Relaxed structures: TaPt9Ga2

In TaPt9Ga2, one Ga atom in 8 was replaced by Si, Cd or Pb. All runs used one cell of 48 atoms, in which the atoms and the lattice relaxed.

TaPt9Ga2 (P4/mmm), relaxed in r2SCAN:
{"group": "P4/mmm", "cell": {"a": 3.94, "c": 11.747}, "sites": [["Ga", "2g", 0, 0, 0.3422], ["Pt", "1c", 0.5, 0.5, 0], ["Pt", "2e", 0, 0.5, 0.5], ["Pt", "2h", 0.5, 0.5, 0.3321], ["Pt", "4i", 0, 0.5, 0.1643], ["Ta", "1a", 0, 0, 0]]}

TaPt9Ga2 (P4/mmm), relaxed in PBEsol:
{"group": "P4/mmm", "cell": {"a": 3.921, "c": 11.698}, "sites": [["Ga", "2g", 0, 0, 0.3415], ["Pt", "1c", 0.5, 0.5, 0], ["Pt", "2e", 0, 0.5, 0.5], ["Pt", "2h", 0.5, 0.5, 0.3322], ["Pt", "4i", 0, 0.5, 0.1646], ["Ta", "1a", 0, 0, 0]]}

Si substituting for Ga in TaPt9Ga2 (P4/mmm), 1 in 8, relaxed in r2SCAN:
{"group": "I4mm", "cell": {"a": 7.869, "c": 23.578}, "sites": [["Ga", "2a", 0, 0, 0.3328], ["Ga", "2a", 0, 0, 0.6689], ["Ga", "2a", 0, 0, 0.8252], ["Ga", "4b", 0, 0.5, 0.1698], ["Ga", "4b", 0, 0.5, 0.3307], ["Pt", "8c", 0.2301, 0.2301, 0.1656], ["Pt", "8c", 0.2401, 0.2401, 0.8335], ["Pt", "8c", 0.2466, 0.2466, 0.4997], ["Pt", "8d", 0, 0.2497, 0.5846], ["Pt", "8d", 0, 0.2497, 0.4167], ["Pt", "8d", 0, 0.2501, 0.9187], ["Pt", "8d", 0, 0.2506, 0.7443], ["Pt", "8d", 0, 0.2508, 0.2546], ["Pt", "8d", 0, 0.2509, 0.0791], ["Si", "2a", 0, 0, 0.1853], ["Ta", "2a", 0, 0, 0.5007], ["Ta", "2a", 0, 0, 0.9993], ["Ta", "4b", 0, 0.5, 0.5]]}

Si substituting for Ga in TaPt9Ga2 (P4/mmm), 1 in 8, relaxed in PBEsol:
{"group": "I4mm", "cell": {"a": 7.83, "c": 23.462}, "sites": [["Ga", "2a", 0, 0, 0.3324], ["Ga", "2a", 0, 0, 0.669], ["Ga", "2a", 0, 0, 0.8265], ["Ga", "4b", 0, 0.5, 0.1698], ["Ga", "4b", 0, 0.5, 0.3306], ["Pt", "8c", 0.2336, 0.2336, 0.1657], ["Pt", "8c", 0.2421, 0.2421, 0.8335], ["Pt", "8c", 0.2474, 0.2474, 0.4998], ["Pt", "8d", 0, 0.2497, 0.4168], ["Pt", "8d", 0, 0.2499, 0.5843], ["Pt", "8d", 0, 0.2501, 0.9183], ["Pt", "8d", 0, 0.2502, 0.2536], ["Pt", "8d", 0, 0.2503, 0.0798], ["Pt", "8d", 0, 0.2505, 0.7454], ["Si", "2a", 0, 0, 0.1822], ["Ta", "2a", 0, 0, 0.5006], ["Ta", "2a", 0, 0, 0.9993], ["Ta", "4b", 0, 0.5, 0]]}

Cd substituting for Ga in TaPt9Ga2 (P4/mmm), 1 in 8, relaxed in r2SCAN:
{"group": "I4mm", "cell": {"a": 7.894, "c": 23.543}, "sites": [["Cd", "2a", 0, 0, 0.1676], ["Ga", "2a", 0, 0, 0.3266], ["Ga", "2a", 0, 0, 0.6711], ["Ga", "2a", 0, 0, 0.8299], ["Ga", "4b", 0, 0.5, 0.1714], ["Ga", "4b", 0, 0.5, 0.3294], ["Pt", "8c", 0.244, 0.244, 0.6663], ["Pt", "8c", 0.2495, 0.2495, 0.3345], ["Pt", "8c", 0.2498, 0.2498, 0.9995], ["Pt", "8d", 0, 0.2484, 0.7514], ["Pt", "8d", 0, 0.2491, 0.5811], ["Pt", "8d", 0, 0.2496, 0.9177], ["Pt", "8d", 0, 0.25, 0.4177], ["Pt", "8d", 0, 0.2535, 0.0815], ["Pt", "8d", 0, 0.2545, 0.251], ["Ta", "2a", 0, 0, 0.0012], ["Ta", "2a", 0, 0, 0.4996], ["Ta", "4b", 0, 0.5, 0.4995]]}

Cd substituting for Ga in TaPt9Ga2 (P4/mmm), 1 in 8, relaxed in PBEsol:
{"group": "I4mm", "cell": {"a": 7.854, "c": 23.435}, "sites": [["Cd", "2a", 0, 0, 0.1676], ["Ga", "2a", 0, 0, 0.3274], ["Ga", "2a", 0, 0, 0.6707], ["Ga", "2a", 0, 0, 0.8302], ["Ga", "4b", 0, 0.5, 0.171], ["Ga", "4b", 0, 0.5, 0.3296], ["Pt", "8c", 0.2445, 0.2445, 0.6664], ["Pt", "8c", 0.2496, 0.2496, 0.3344], ["Pt", "8c", 0.2499, 0.2499, 0.9996], ["Pt", "8d", 0, 0.2485, 0.7512], ["Pt", "8d", 0, 0.2492, 0.5814], ["Pt", "8d", 0, 0.2496, 0.9176], ["Pt", "8d", 0, 0.25, 0.4176], ["Pt", "8d", 0, 0.2533, 0.0817], ["Pt", "8d", 0, 0.2541, 0.2509], ["Ta", "2a", 0, 0, 0.001], ["Ta", "2a", 0, 0, 0.4996], ["Ta", "4b", 0, 0.5, 0.4996]]}

Pb substituting for Ga in TaPt9Ga2 (P4/mmm), 1 in 8, relaxed in r2SCAN:
{"group": "I4mm", "cell": {"a": 7.905, "c": 23.653}, "sites": [["Ga", "2a", 0, 0, 0.3284], ["Ga", "2a", 0, 0, 0.6724], ["Ga", "2a", 0, 0, 0.8296], ["Ga", "4b", 0, 0.5, 0.1719], ["Ga", "4b", 0, 0.5, 0.3309], ["Pb", "2a", 0, 0, 0.1693], ["Pt", "8c", 0.2404, 0.2404, 0.6657], ["Pt", "8c", 0.2495, 0.2495, 0.9991], ["Pt", "8c", 0.2497, 0.2497, 0.8347], ["Pt", "8d", 0, 0.2486, 0.7516], ["Pt", "8d", 0, 0.2493, 0.58], ["Pt", "8d", 0, 0.2495, 0.9179], ["Pt", "8d", 0, 0.2496, 0.4177], ["Pt", "8d", 0, 0.2548, 0.0806], ["Pt", "8d", 0, 0.2566, 0.2522], ["Ta", "2a", 0, 0, 0.4992], ["Ta", "2a", 0, 0, 0.9998], ["Ta", "4b", 0, 0.5, 0.4988]]}

Pb substituting for Ga in TaPt9Ga2 (P4/mmm), 1 in 8, relaxed in PBEsol:
{"group": "I4mm", "cell": {"a": 7.865, "c": 23.544}, "sites": [["Ga", "2a", 0, 0, 0.3288], ["Ga", "2a", 0, 0, 0.6717], ["Ga", "2a", 0, 0, 0.83], ["Ga", "4b", 0, 0.5, 0.1714], ["Ga", "4b", 0, 0.5, 0.3312], ["Pb", "2a", 0, 0, 0.1692], ["Pt", "8c", 0.241, 0.241, 0.6658], ["Pt", "8c", 0.2496, 0.2496, 0.9992], ["Pt", "8c", 0.2498, 0.2498, 0.8346], ["Pt", "8d", 0, 0.2486, 0.7516], ["Pt", "8d", 0, 0.2493, 0.5803], ["Pt", "8d", 0, 0.2495, 0.9177], ["Pt", "8d", 0, 0.2496, 0.4176], ["Pt", "8d", 0, 0.2546, 0.0808], ["Pt", "8d", 0, 0.2565, 0.2521], ["Ta", "2a", 0, 0, 0.4992], ["Ta", "2a", 0, 0, 0.9998], ["Ta", "4b", 0, 0.5, 0.4989]]}
